Relaxed crystal structures

ZnPo (P63mc), relaxed in r2SCAN+rVV10:
{"group": "P6_3mc", "cell": {"a": 4.434, "c": 7.305}, "sites": [["Zn", "2b", "1/3", "2/3", 0], ["Po", "2b", "1/3", "2/3", 0.3734]]}

GeTe (P63mc), relaxed in r2SCAN:
{"group": "P6_3mc", "cell": {"a": 3.925, "c": 12.051}, "sites": [["Ge", "2b", "1/3", "2/3", 0], ["Te", "2b", "1/3", "2/3", 0.3722]]}

SbAs (P63mc), relaxed in r2SCAN+rVV10:
{"group": "P6_3mc", "cell": {"a": 3.82, "c": 11.298}, "sites": [["Sb", "2b", "1/3", "2/3", 0], ["As", "2b", "1/3", "2/3", 0.3676]]}
